Relaxed structures from a DFT study of Mo(HN(CH3)2)(N(CH3)2)2N adsorbed on Mo/N-terminated β-Mo2N(001)

They can include metastable forms and reference structures, such as a clean host or a free molecule. Learned potentials proposed many of the starting structures, and made any amorphous part.

A slab (C6H19Mo109N58), relaxed in rev-vdW-DF2 with the first 108 atoms held:
192
Lattice="12.7318 0 0 0 12.7318 0 0 0 30" pbc="T T F"
Mo 2.132 0 6
Mo 6.376 0 6
Mo 10.62 0 6
Mo 2.132 4.244 6
Mo 6.376 4.244 6
Mo 10.62 4.244 6
Mo 2.132 8.488 6
Mo 6.376 8.488 6
Mo 10.62 8.488 6
N 0.01 0 6.094
N 4.254 0 6.094
N 8.498 0 6.094
N 0.01 4.244 6.094
N 4.254 4.244 6.094
N 8.498 4.244 6.094
N 0.01 8.488 6.094
N 4.254 8.488 6.094
N 8.498 8.488 6.094
Mo 0.01 2.122 6.189
Mo 4.254 2.122 6.189
Mo 8.498 2.122 6.189
Mo 0.01 6.366 6.189
Mo 4.254 6.366 6.189
Mo 8.498 6.366 6.189
Mo 0.01 10.61 6.189
Mo 4.254 10.61 6.189
Mo 8.498 10.61 6.189
Mo 2.132 2.122 7.997
Mo 6.376 2.122 7.997
Mo 10.62 2.122 7.997
Mo 2.132 6.366 7.997
Mo 6.376 6.366 7.997
Mo 10.62 6.366 7.997
Mo 2.132 10.61 7.997
Mo 6.376 10.61 7.997
Mo 10.62 10.61 7.997
N 2.132 0 8.091
N 6.376 0 8.091
N 10.62 0 8.091
N 2.132 4.244 8.091
N 6.376 4.244 8.091
N 10.62 4.244 8.091
N 2.132 8.488 8.091
N 6.376 8.488 8.091
N 10.62 8.488 8.091
Mo 0.01 0 8.185
Mo 4.254 0 8.185
Mo 8.498 0 8.185
Mo 0.01 4.244 8.185
Mo 4.254 4.244 8.185
Mo 8.498 4.244 8.185
Mo 0.01 8.488 8.185
Mo 4.254 8.488 8.185
Mo 8.498 8.488 8.185
Mo 0.01 2.122 9.993
Mo 4.254 2.122 9.993
Mo 8.498 2.122 9.993
Mo 0.01 6.366 9.993
Mo 4.254 6.366 9.993
Mo 8.498 6.366 9.993
Mo 0.01 10.61 9.993
Mo 4.254 10.61 9.993
Mo 8.498 10.61 9.993
N 2.132 2.122 10.088
N 6.376 2.122 10.088
N 10.62 2.122 10.088
N 2.132 6.366 10.088
N 6.376 6.366 10.088
N 10.62 6.366 10.088
N 2.132 10.61 10.088
N 6.376 10.61 10.088
N 10.62 10.61 10.088
Mo 2.132 0 10.182
Mo 6.376 0 10.182
Mo 10.62 0 10.182
Mo 2.132 4.244 10.182
Mo 6.376 4.244 10.182
Mo 10.62 4.244 10.182
Mo 2.132 8.488 10.182
Mo 6.376 8.488 10.182
Mo 10.62 8.488 10.182
Mo 0.01 0 11.99
Mo 4.254 0 11.99
Mo 8.498 0 11.99
Mo 0.01 4.244 11.99
Mo 4.254 4.244 11.99
Mo 8.498 4.244 11.99
Mo 0.01 8.488 11.99
Mo 4.254 8.488 11.99
Mo 8.498 8.488 11.99
N 0.01 2.122 12.084
N 4.254 2.122 12.084
N 8.498 2.122 12.084
N 0.01 6.366 12.084
N 4.254 6.366 12.084
N 8.498 6.366 12.084
N 0.01 10.61 12.084
N 4.254 10.61 12.084
N 8.498 10.61 12.084
Mo 2.132 2.122 12.178
Mo 6.376 2.122 12.178
Mo 10.62 2.122 12.178
Mo 2.132 6.366 12.178
Mo 6.376 6.366 12.178
Mo 10.62 6.366 12.178
Mo 2.132 10.61 12.178
Mo 6.376 10.61 12.178
Mo 10.62 10.61 12.178
N 4.252 0.001 14.046
N 4.255 4.241 14.045
N 4.254 8.492 14.044
N 8.492 8.482 14.049
N 0.011 0 14.058
Mo 6.378 0 14.146
N 8.495 0 14.056
Mo 10.619 0 14.143
N 0.009 4.246 14.054
Mo 6.349 4.235 14.123
N 8.492 4.249 14.051
Mo 2.158 4.25 14.127
N 0.009 8.487 14.055
Mo 2.159 8.483 14.131
Mo 6.35 8.497 14.116
Mo 2.128 -0.001 14.154
Mo 10.619 4.253 14.154
Mo 4.23 6.366 14.228
Mo 12.705 6.366 14.249
Mo 10.619 8.479 14.154
Mo 0.023 2.123 14.258
Mo 4.255 2.116 14.256
Mo 8.481 2.123 14.259
Mo 8.549 6.366 14.25
Mo 0.024 10.609 14.259
Mo 4.254 10.618 14.256
Mo 8.481 10.609 14.258
Mo 4.253 0.003 16.034
Mo 2.119 2.121 15.962
Mo 6.378 2.122 15.958
Mo 10.624 2.112 15.964
Mo 8.544 4.224 16.045
Mo 2.19 6.366 16.033
Mo 10.627 6.366 15.97
Mo 8.547 8.508 16.044
Mo 2.12 10.611 15.965
Mo 6.376 10.608 15.957
Mo 10.624 10.62 15.963
Mo 0.014 0.002 16.056
Mo 8.49 0 16.053
Mo 12.706 4.244 16.053
Mo 6.356 6.367 16.055
Mo 12.707 8.486 16.054
N 2.088 4.226 16.232
N 6.408 4.197 16.226
Mo 4.231 4.339 16.166
Mo 4.226 8.391 16.165
N 2.086 8.508 16.238
N 6.408 8.532 16.213
N 2.133 0.001 16.321
N 6.373 0 16.318
N 10.617 0 16.298
N 10.623 4.243 16.343
N 10.624 8.488 16.343
N 6.12 6.372 18.095
Mo 4.392 6.381 18.176
N 4.204 4.178 18.34
N 4.229 8.576 18.339
H 2.894 10.23 18.522
H 2.894 2.512 18.566
H 6.296 3.919 18.617
H 2.088 4.112 18.587
H 2.12 8.619 18.629
H 6.324 8.829 18.601
H 5.369 10.359 18.585
H 5.311 2.422 18.817
C 2.989 3.571 18.898
C 3.018 9.187 18.9
C 5.383 9.295 18.911
C 5.349 3.517 18.992
H 1.583 5.964 19.869
H 3.024 3.526 20.009
H 3.088 9.269 20.002
H 5.342 9.302 20.017
H 5.321 3.668 20.093
N 3.635 6.203 20.367
H 3.805 5.196 20.459
C 2.197 6.41 20.662
H 1.985 7.484 20.698
H 5.549 6.669 21.129
H 4.325 7.948 21.337
C 4.497 6.866 21.369
H 1.926 5.963 21.634
H 4.271 6.504 22.386

A slab (C6H19Mo109N58), relaxed in rev-vdW-DF2 with the first 108 atoms held:
192
Lattice="12.7318 0 0 0 12.7318 0 0 0 30" pbc="T T F"
Mo 2.132 0 6
Mo 6.376 0 6
Mo 10.62 0 6
Mo 2.132 4.244 6
Mo 6.376 4.244 6
Mo 10.62 4.244 6
Mo 2.132 8.488 6
Mo 6.376 8.488 6
Mo 10.62 8.488 6
N 0.01 0 6.094
N 4.254 0 6.094
N 8.498 0 6.094
N 0.01 4.244 6.094
N 4.254 4.244 6.094
N 8.498 4.244 6.094
N 0.01 8.488 6.094
N 4.254 8.488 6.094
N 8.498 8.488 6.094
Mo 0.01 2.122 6.189
Mo 4.254 2.122 6.189
Mo 8.498 2.122 6.189
Mo 0.01 6.366 6.189
Mo 4.254 6.366 6.189
Mo 8.498 6.366 6.189
Mo 0.01 10.61 6.189
Mo 4.254 10.61 6.189
Mo 8.498 10.61 6.189
Mo 2.132 2.122 7.997
Mo 6.376 2.122 7.997
Mo 10.62 2.122 7.997
Mo 2.132 6.366 7.997
Mo 6.376 6.366 7.997
Mo 10.62 6.366 7.997
Mo 2.132 10.61 7.997
Mo 6.376 10.61 7.997
Mo 10.62 10.61 7.997
N 2.132 0 8.091
N 6.376 0 8.091
N 10.62 0 8.091
N 2.132 4.244 8.091
N 6.376 4.244 8.091
N 10.62 4.244 8.091
N 2.132 8.488 8.091
N 6.376 8.488 8.091
N 10.62 8.488 8.091
Mo 0.01 0 8.185
Mo 4.254 0 8.185
Mo 8.498 0 8.185
Mo 0.01 4.244 8.185
Mo 4.254 4.244 8.185
Mo 8.498 4.244 8.185
Mo 0.01 8.488 8.185
Mo 4.254 8.488 8.185
Mo 8.498 8.488 8.185
Mo 0.01 2.122 9.993
Mo 4.254 2.122 9.993
Mo 8.498 2.122 9.993
Mo 0.01 6.366 9.993
Mo 4.254 6.366 9.993
Mo 8.498 6.366 9.993
Mo 0.01 10.61 9.993
Mo 4.254 10.61 9.993
Mo 8.498 10.61 9.993
N 2.132 2.122 10.088
N 6.376 2.122 10.088
N 10.62 2.122 10.088
N 2.132 6.366 10.088
N 6.376 6.366 10.088
N 10.62 6.366 10.088
N 2.132 10.61 10.088
N 6.376 10.61 10.088
N 10.62 10.61 10.088
Mo 2.132 0 10.182
Mo 6.376 0 10.182
Mo 10.62 0 10.182
Mo 2.132 4.244 10.182
Mo 6.376 4.244 10.182
Mo 10.62 4.244 10.182
Mo 2.132 8.488 10.182
Mo 6.376 8.488 10.182
Mo 10.62 8.488 10.182
Mo 0.01 0 11.99
Mo 4.254 0 11.99
Mo 8.498 0 11.99
Mo 0.01 4.244 11.99
Mo 4.254 4.244 11.99
Mo 8.498 4.244 11.99
Mo 0.01 8.488 11.99
Mo 4.254 8.488 11.99
Mo 8.498 8.488 11.99
N 0.01 2.122 12.084
N 4.254 2.122 12.084
N 8.498 2.122 12.084
N 0.01 6.366 12.084
N 4.254 6.366 12.084
N 8.498 6.366 12.084
N 0.01 10.61 12.084
N 4.254 10.61 12.084
N 8.498 10.61 12.084
Mo 2.132 2.122 12.178
Mo 6.376 2.122 12.178
Mo 10.62 2.122 12.178
Mo 2.132 6.366 12.178
Mo 6.376 6.366 12.178
Mo 10.62 6.366 12.178
Mo 2.132 10.61 12.178
Mo 6.376 10.61 12.178
Mo 10.62 10.61 12.178
N 4.252 0.01 14.049
N 8.492 4.242 14.044
N 12.729 4.237 14.048
N 8.498 8.497 14.048
N 8.499 12.727 14.049
N 0.006 0.012 14.052
Mo 6.383 0.011 14.087
N 4.253 4.242 14.057
Mo 6.396 4.221 14.148
Mo 10.593 4.242 14.146
N 0.01 8.491 14.056
Mo 2.13 8.483 14.143
N 4.254 8.489 14.056
Mo 6.375 8.471 14.145
Mo 10.621 8.488 14.137
Mo 2.136 0.013 14.155
Mo 10.587 0.017 14.159
Mo 0.081 2.126 14.24
Mo 8.445 2.131 14.238
Mo 2.133 4.23 14.15
Mo 8.509 6.387 14.248
Mo 4.213 2.122 14.255
Mo 4.272 6.367 14.258
Mo 12.73 6.368 14.255
Mo 4.261 10.609 14.255
Mo 8.499 10.629 14.263
Mo 12.724 10.618 14.253
Mo 2.144 2.119 15.973
Mo 0.077 4.284 16.042
Mo 2.144 6.375 15.968
Mo 6.356 6.371 15.961
Mo 10.644 6.388 15.96
Mo 8.492 8.512 16.037
Mo 2.136 10.595 15.963
Mo 6.356 10.579 15.954
Mo 10.638 10.604 15.975
Mo 0.036 12.701 16.043
Mo 4.178 12.707 16.048
Mo 8.473 0.137 16.12
Mo 6.479 2.07 16.064
Mo 10.678 2.119 16.125
Mo 4.227 4.269 16.055
Mo 4.258 8.501 16.055
Mo 12.729 8.502 16.053
Mo 8.476 4.276 16.152
N 10.689 4.314 16.244
N 6.279 12.621 16.164
N 2.151 4.244 16.341
N 6.331 4.247 16.251
N 2.128 8.487 16.297
N 6.378 8.461 16.32
N 10.611 8.497 16.312
N 2.101 12.729 16.349
N 10.636 12.675 16.264
N 7.716 1.347 17.681
Mo 8.932 2.54 18.157
N 10.982 1.995 18.328
N 8.383 4.594 18.343
H 10.345 5.438 18.429
H 11.702 4.001 18.498
H 0.213 2.72 18.639
H 6.713 5.882 18.647
H 12.327 0.38 18.701
H 6.329 4.139 18.678
H 9.006 6.582 18.701
H 10.598 12.658 18.665
C 11.901 2.994 18.894
C 9.354 5.549 18.896
C 11.299 0.713 18.967
C 7.085 4.881 18.965
H 11.83 3.037 20
H 9.473 5.433 19.992
H 11.295 0.816 20.074
H 7.043 0.901 20.094
H 7.174 4.909 20.068
H 9.315 1.297 20.531
N 8.72 2.133 20.48
H 6.653 2.545 20.647
C 7.335 1.697 20.787
H 10.236 3.371 21.302
C 9.202 3.072 21.513
H 8.569 3.969 21.505
H 7.255 1.346 21.831
H 9.153 2.622 22.52

A slab (C6H19Mo109N58), relaxed in rev-vdW-DF2 with the first 108 atoms held:
192
Lattice="12.7318 0 0 0 12.7318 0 0 0 30" pbc="T T F"
Mo 2.132 0 6
Mo 6.376 0 6
Mo 10.62 0 6
Mo 2.132 4.244 6
Mo 6.376 4.244 6
Mo 10.62 4.244 6
Mo 2.132 8.488 6
Mo 6.376 8.488 6
Mo 10.62 8.488 6
N 0.01 0 6.094
N 4.254 0 6.094
N 8.498 0 6.094
N 0.01 4.244 6.094
N 4.254 4.244 6.094
N 8.498 4.244 6.094
N 0.01 8.488 6.094
N 4.254 8.488 6.094
N 8.498 8.488 6.094
Mo 0.01 2.122 6.189
Mo 4.254 2.122 6.189
Mo 8.498 2.122 6.189
Mo 0.01 6.366 6.189
Mo 4.254 6.366 6.189
Mo 8.498 6.366 6.189
Mo 0.01 10.61 6.189
Mo 4.254 10.61 6.189
Mo 8.498 10.61 6.189
Mo 2.132 2.122 7.997
Mo 6.376 2.122 7.997
Mo 10.62 2.122 7.997
Mo 2.132 6.366 7.997
Mo 6.376 6.366 7.997
Mo 10.62 6.366 7.997
Mo 2.132 10.61 7.997
Mo 6.376 10.61 7.997
Mo 10.62 10.61 7.997
N 2.132 0 8.091
N 6.376 0 8.091
N 10.62 0 8.091
N 2.132 4.244 8.091
N 6.376 4.244 8.091
N 10.62 4.244 8.091
N 2.132 8.488 8.091
N 6.376 8.488 8.091
N 10.62 8.488 8.091
Mo 0.01 0 8.185
Mo 4.254 0 8.185
Mo 8.498 0 8.185
Mo 0.01 4.244 8.185
Mo 4.254 4.244 8.185
Mo 8.498 4.244 8.185
Mo 0.01 8.488 8.185
Mo 4.254 8.488 8.185
Mo 8.498 8.488 8.185
Mo 0.01 2.122 9.993
Mo 4.254 2.122 9.993
Mo 8.498 2.122 9.993
Mo 0.01 6.366 9.993
Mo 4.254 6.366 9.993
Mo 8.498 6.366 9.993
Mo 0.01 10.61 9.993
Mo 4.254 10.61 9.993
Mo 8.498 10.61 9.993
N 2.132 2.122 10.088
N 6.376 2.122 10.088
N 10.62 2.122 10.088
N 2.132 6.366 10.088
N 6.376 6.366 10.088
N 10.62 6.366 10.088
N 2.132 10.61 10.088
N 6.376 10.61 10.088
N 10.62 10.61 10.088
Mo 2.132 0 10.182
Mo 6.376 0 10.182
Mo 10.62 0 10.182
Mo 2.132 4.244 10.182
Mo 6.376 4.244 10.182
Mo 10.62 4.244 10.182
Mo 2.132 8.488 10.182
Mo 6.376 8.488 10.182
Mo 10.62 8.488 10.182
Mo 0.01 0 11.99
Mo 4.254 0 11.99
Mo 8.498 0 11.99
Mo 0.01 4.244 11.99
Mo 4.254 4.244 11.99
Mo 8.498 4.244 11.99
Mo 0.01 8.488 11.99
Mo 4.254 8.488 11.99
Mo 8.498 8.488 11.99
N 0.01 2.122 12.084
N 4.254 2.122 12.084
N 8.498 2.122 12.084
N 0.01 6.366 12.084
N 4.254 6.366 12.084
N 8.498 6.366 12.084
N 0.01 10.61 12.084
N 4.254 10.61 12.084
N 8.498 10.61 12.084
Mo 2.132 2.122 12.178
Mo 6.376 2.122 12.178
Mo 10.62 2.122 12.178
Mo 2.132 6.366 12.178
Mo 6.376 6.366 12.178
Mo 10.62 6.366 12.178
Mo 2.132 10.61 12.178
Mo 6.376 10.61 12.178
Mo 10.62 10.61 12.178
N 8.497 4.237 14.015
N 8.498 8.479 14.047
N 0.005 0.009 14.051
Mo 2.132 0.011 14.15
N 4.259 0.009 14.051
N 0.005 4.239 14.052
N 4.259 4.24 14.054
Mo 6.401 4.236 14.141
Mo 10.596 4.236 14.13
N 0.011 8.491 14.056
Mo 2.132 8.489 14.142
N 4.254 8.491 14.055
Mo 6.376 8.483 14.137
Mo 10.62 8.483 14.138
Mo 6.393 12.718 14.143
N 8.498 12.72 14.051
Mo 10.603 12.716 14.141
Mo 8.498 2.142 14.249
Mo 2.131 4.229 14.155
Mo 0.058 2.121 14.251
Mo 4.206 2.122 14.252
Mo 4.274 6.365 14.259
Mo 8.497 6.359 14.263
Mo 12.723 6.364 14.259
Mo 4.273 10.612 14.258
Mo 8.498 10.61 14.253
Mo 12.723 10.612 14.259
Mo 2.137 2.116 15.971
Mo 0.055 4.264 16.048
Mo 4.21 4.265 16.049
Mo 2.133 6.374 15.963
Mo 6.353 6.372 15.97
Mo 10.642 6.37 15.968
Mo 8.498 8.496 16.039
Mo 2.133 10.6 15.967
Mo 6.375 10.596 15.982
Mo 10.622 10.596 15.981
Mo 0.038 12.708 16.049
Mo 4.225 12.707 16.047
Mo 8.498 0.107 16.073
Mo 6.418 2.108 16.139
Mo 10.578 2.109 16.132
Mo 8.494 4.203 16.142
Mo 0 8.487 16.053
Mo 4.263 8.488 16.053
N 6.33 4.277 16.25
N 10.663 4.277 16.235
N 2.133 4.242 16.348
N 2.132 8.487 16.295
N 6.382 8.48 16.308
N 10.614 8.479 16.309
N 2.132 12.728 16.335
N 6.357 12.674 16.256
N 10.639 12.674 16.253
Mo 8.516 2.184 18.177
N 8.507 3.919 18.162
N 6.314 2.064 18.335
N 10.703 2.082 18.334
H 12.43 0.848 18.525
H 4.588 0.835 18.559
H 12.445 3.275 18.617
H 6.134 4.163 18.641
H 10.884 4.182 18.628
H 6.151 12.682 18.584
H 10.863 12.704 18.586
H 4.593 3.235 18.792
C 5.652 0.876 18.89
C 11.373 0.895 18.882
C 11.376 3.254 18.93
C 5.687 3.229 18.991
H 8.125 11.965 19.683
H 5.601 0.917 20.002
H 11.432 0.948 19.987
H 11.37 3.193 20.035
H 5.816 3.172 20.094
N 8.343 1.253 20.299
H 7.332 1.387 20.4
H 9.663 12.34 20.49
C 8.586 12.535 20.5
H 8.743 3.126 21.192
H 10.066 1.938 21.316
C 8.979 2.067 21.358
H 8.173 12.2 21.467
H 8.626 1.759 22.357

A slab (C6H19Mo109N58), relaxed in rev-vdW-DF2 with the first 108 atoms held:
192
Lattice="12.7318 0 0 0 12.7318 0 0 0 30" pbc="T T F"
Mo 2.132 0 6
Mo 6.376 0 6
Mo 10.62 0 6
Mo 2.132 4.244 6
Mo 6.376 4.244 6
Mo 10.62 4.244 6
Mo 2.132 8.488 6
Mo 6.376 8.488 6
Mo 10.62 8.488 6
N 0.01 0 6.094
N 4.254 0 6.094
N 8.498 0 6.094
N 0.01 4.244 6.094
N 4.254 4.244 6.094
N 8.498 4.244 6.094
N 0.01 8.488 6.094
N 4.254 8.488 6.094
N 8.498 8.488 6.094
Mo 0.01 2.122 6.189
Mo 4.254 2.122 6.189
Mo 8.498 2.122 6.189
Mo 0.01 6.366 6.189
Mo 4.254 6.366 6.189
Mo 8.498 6.366 6.189
Mo 0.01 10.61 6.189
Mo 4.254 10.61 6.189
Mo 8.498 10.61 6.189
Mo 2.132 2.122 7.997
Mo 6.376 2.122 7.997
Mo 10.62 2.122 7.997
Mo 2.132 6.366 7.997
Mo 6.376 6.366 7.997
Mo 10.62 6.366 7.997
Mo 2.132 10.61 7.997
Mo 6.376 10.61 7.997
Mo 10.62 10.61 7.997
N 2.132 0 8.091
N 6.376 0 8.091
N 10.62 0 8.091
N 2.132 4.244 8.091
N 6.376 4.244 8.091
N 10.62 4.244 8.091
N 2.132 8.488 8.091
N 6.376 8.488 8.091
N 10.62 8.488 8.091
Mo 0.01 0 8.185
Mo 4.254 0 8.185
Mo 8.498 0 8.185
Mo 0.01 4.244 8.185
Mo 4.254 4.244 8.185
Mo 8.498 4.244 8.185
Mo 0.01 8.488 8.185
Mo 4.254 8.488 8.185
Mo 8.498 8.488 8.185
Mo 0.01 2.122 9.993
Mo 4.254 2.122 9.993
Mo 8.498 2.122 9.993
Mo 0.01 6.366 9.993
Mo 4.254 6.366 9.993
Mo 8.498 6.366 9.993
Mo 0.01 10.61 9.993
Mo 4.254 10.61 9.993
Mo 8.498 10.61 9.993
N 2.132 2.122 10.088
N 6.376 2.122 10.088
N 10.62 2.122 10.088
N 2.132 6.366 10.088
N 6.376 6.366 10.088
N 10.62 6.366 10.088
N 2.132 10.61 10.088
N 6.376 10.61 10.088
N 10.62 10.61 10.088
Mo 2.132 0 10.182
Mo 6.376 0 10.182
Mo 10.62 0 10.182
Mo 2.132 4.244 10.182
Mo 6.376 4.244 10.182
Mo 10.62 4.244 10.182
Mo 2.132 8.488 10.182
Mo 6.376 8.488 10.182
Mo 10.62 8.488 10.182
Mo 0.01 0 11.99
Mo 4.254 0 11.99
Mo 8.498 0 11.99
Mo 0.01 4.244 11.99
Mo 4.254 4.244 11.99
Mo 8.498 4.244 11.99
Mo 0.01 8.488 11.99
Mo 4.254 8.488 11.99
Mo 8.498 8.488 11.99
N 0.01 2.122 12.084
N 4.254 2.122 12.084
N 8.498 2.122 12.084
N 0.01 6.366 12.084
N 4.254 6.366 12.084
N 8.498 6.366 12.084
N 0.01 10.61 12.084
N 4.254 10.61 12.084
N 8.498 10.61 12.084
Mo 2.132 2.122 12.178
Mo 6.376 2.122 12.178
Mo 10.62 2.122 12.178
Mo 2.132 6.366 12.178
Mo 6.376 6.366 12.178
Mo 10.62 6.366 12.178
Mo 2.132 10.61 12.178
Mo 6.376 10.61 12.178
Mo 10.62 10.61 12.178
N 4.252 0.01 14.049
N 8.492 4.241 14.044
N 12.729 4.238 14.05
N 8.498 8.496 14.048
N 8.499 12.727 14.049
N 0.005 0.013 14.052
Mo 6.384 0.012 14.088
Mo 2.135 4.231 14.149
N 4.253 4.242 14.056
Mo 6.396 4.222 14.142
N 0.009 8.492 14.056
Mo 2.13 8.484 14.142
N 4.254 8.489 14.056
Mo 6.375 8.469 14.147
Mo 10.621 8.488 14.136
Mo 2.135 0.013 14.155
Mo 10.586 0.021 14.158
Mo 0.081 2.127 14.24
Mo 8.445 2.13 14.236
Mo 10.592 4.243 14.151
Mo 8.51 6.386 14.249
Mo 4.214 2.121 14.255
Mo 4.273 6.367 14.258
Mo 12.73 6.368 14.254
Mo 4.259 10.608 14.255
Mo 8.499 10.629 14.264
Mo 12.725 10.619 14.253
Mo 2.14 2.12 15.973
Mo 0.079 4.284 16.042
Mo 2.144 6.375 15.966
Mo 6.36 6.366 15.962
Mo 10.644 6.39 15.961
Mo 8.493 8.512 16.037
Mo 2.136 10.594 15.964
Mo 6.356 10.576 15.954
Mo 10.636 10.605 15.974
Mo 0.036 12.703 16.042
Mo 4.178 12.706 16.048
Mo 8.466 0.137 16.121
Mo 6.477 2.072 16.061
Mo 10.674 2.12 16.129
Mo 4.225 4.268 16.053
Mo 4.257 8.5 16.055
Mo 12.729 8.502 16.053
N 6.338 4.242 16.241
Mo 8.491 4.268 16.153
N 6.276 12.618 16.165
N 2.152 4.244 16.342
N 10.694 4.314 16.251
N 2.127 8.487 16.297
N 6.378 8.459 16.32
N 10.612 8.497 16.312
N 2.1 12.729 16.349
N 10.633 12.676 16.259
N 7.693 1.349 17.69
Mo 8.925 2.516 18.169
N 10.985 1.98 18.323
N 8.387 4.591 18.342
H 10.34 5.462 18.42
H 11.617 4.011 18.52
H 6.698 5.883 18.505
H 10.739 12.614 18.603
H 12.435 0.457 18.654
H 6.329 4.144 18.686
H 8.988 6.583 18.721
H 0.162 2.786 18.759
C 11.384 0.705 18.929
C 11.825 3.018 18.939
C 7.074 4.915 18.917
C 9.351 5.552 18.898
H 8.865 0.032 20.002
H 11.373 0.766 20.038
H 11.68 3.07 20.042
H 7.143 5.05 20.011
H 9.486 5.424 19.992
H 7.3 0.755 20.406
N 8.92 2.104 20.494
C 8.364 0.738 20.673
H 9.919 2.057 20.728
H 7.223 3.117 21.22
H 8.756 4.014 21.396
C 8.289 3.025 21.46
H 8.479 0.402 21.719
H 8.385 2.646 22.493
